Relaxed crystal structures

Ti4Co8Sn3Si (I4/mmm), relaxed in r2SCAN:
{"group": "I4/mmm", "cell": {"a": 5.979, "c": 11.929}, "sites": [["Si", "2a", 0, 0, 0], ["Sn", "2b", 0, 0, 0.5], ["Sn", "4d", 0, 0.5, 0.25], ["Ti", "4c", 0, 0.5, 0], ["Ti", "4e", 0, 0, 0.2489], ["Co", "16m", 0.2371, 0.2371, 0.1196]]}
